Relaxed crystal structures

Y2(SO4)3 (R-3c), relaxed in r2SCAN:
{"group": "R-3c", "cell": {"a": 9.215, "c": 23.733}, "sites": [["Y", "12c", 0, 0, 0.1433], ["S", "18e", 0.2844, 0, 0.25], ["O", "36f", 0.0278, 0.207, 0.2], ["O", "36f", 0.0308, 0.2158, 0.908]]}

SnO(SO4) (C2/c), relaxed in r2SCAN:
{"group": "C2/c", "cell": {"a": 6.978, "b": 8.288, "c": 7.085, "beta": 115.76}, "sites": [["Sn", "4a", 0, 0, 0], ["S", "4e", 0, 0.3361, 0.25], ["O", "4e", 0, 0.9103, 0.25], ["O", "8f", 0.0891, 0.2345, 0.1355], ["O", "8f", 0.1696, 0.4394, 0.4004]]}

TeS4O14 (P21/c), relaxed in r2SCAN:
{"group": "P2_1/c", "cell": {"a": 10.791, "b": 8.275, "c": 14.473, "beta": 124.43}, "sites": [["Te", "4e", 0.2501, 0.0449, 0.243], ["S", "4e", 0.0016, 0.1739, 0.6632], ["S", "4e", 0.0575, 0.2389, -0.0003], ["S", "4e", 0.409, 0.2509, 0.4839], ["S", "4e", 0.4681, 0.7254, 0.6483], ["O", "4e", 0.0416, 0.6841, 0.6129], ["O", "4e", 0.0592, 0.7275, 0.9627], ["O", "4e", 0.0831, 0.1653, 0.2292], ["O", "4e", 0.1072, 0.0472, 0.7002], ["O", "4e", 0.131, 0.6616, 0.8386], ["O", "4e", 0.1454, 0.0949, 0.0744], ["O", "4e", 0.1462, 0.1217, 0.523], ["O", "4e", 0.2882, 0.1433, 0.9527], ["O", "4e", 0.3611, 0.0964, 0.4155], ["O", "4e", 0.3678, 0.233, 0.2489], ["O", "4e", 0.3816, 0.6317, 0.1058], ["O", "4e", 0.4208, 0.5903, 0.6821], ["O", "4e", 0.4794, 0.7168, 0.9016], ["O", "4e", 0.4986, 0.6504, 0.5622]]}

SiS4O14 (P21/c), relaxed in r2SCAN:
{"group": "P2_1/c", "cell": {"a": 11.611, "b": 10.268, "c": 12.813, "beta": 124.56}, "sites": [["Si", "4e", 0.3063, 0.2304, 0.3218], ["S", "4e", 0.0131, 0.1772, 0.6717], ["S", "4e", 0.1333, 0.187, 0.0594], ["S", "4e", 0.4825, 0.1681, 0.5827], ["S", "4e", 0.3973, 0.6865, 0.5247], ["O", "4e", -0.0929, 0.5801, 0.5229], ["O", "4e", -0.0098, 0.7937, 0.9185], ["O", "4e", 0.1747, 0.3226, 0.2849], ["O", "4e", -0.017, 0.0566, 0.6091], ["O", "4e", 0.0638, 0.7302, 0.7839], ["O", "4e", 0.2534, 0.1387, 0.1984], ["O", "4e", 0.1722, 0.1899, 0.5387], ["O", "4e", 0.458, 0.212, 1.1215], ["O", "4e", 0.3539, 0.1361, 0.4426], ["O", "4e", 0.4414, 0.3198, 0.3627], ["O", "4e", 0.3219, 0.7684, 0.0733], ["O", "4e", 0.4811, 0.5518, 0.8468], ["O", "4e", 0.3981, 0.6877, 0.9449], ["O", "4e", 0.3634, 0.5727, 0.4514]]}

BaS4O13 (C2/c), relaxed in PBE0:
{"group": "C2/c", "cell": {"a": 9.558, "b": 12.168, "c": 9.66, "beta": 99.93}, "sites": [["Ba", "4e", 0, 0.1957, 0.25], ["S", "8f", 0.1016, 0.3475, 0.8799], ["S", "8f", 0.2348, 0.0532, 0.5949], ["O", "4e", 0, 0.5937, 0.25], ["O", "8f", 0.0156, 0.2891, 0.9604], ["O", "8f", 0.1312, 0.0089, 0.1513], ["O", "8f", 0.1552, 0.4509, 0.9606], ["O", "8f", 0.1653, 0.3864, 0.3073], ["O", "8f", 0.1893, 0.1037, 0.4615], ["O", "8f", 0.2094, 0.2909, 0.825]]}

TiO(SO4) (P212121), relaxed in r2SCAN:
{"group": "P2_12_12_1", "cell": {"a": 11.011, "b": 5.153, "c": 6.505}, "sites": [["Ti", "4a", 0.057, 0.2477, 0.4054], ["S", "4a", 0.1557, 0.7712, 0.7206], ["O", "4a", 0.0174, 0.9578, 0.2802], ["O", "4a", 0.1097, 0.5812, 0.5742], ["O", "4a", 0.1441, 0.0378, 0.642], ["O", "4a", 0.9093, 0.2477, 0.5816], ["O", "4a", 0.2149, 0.2835, 0.2614]]}
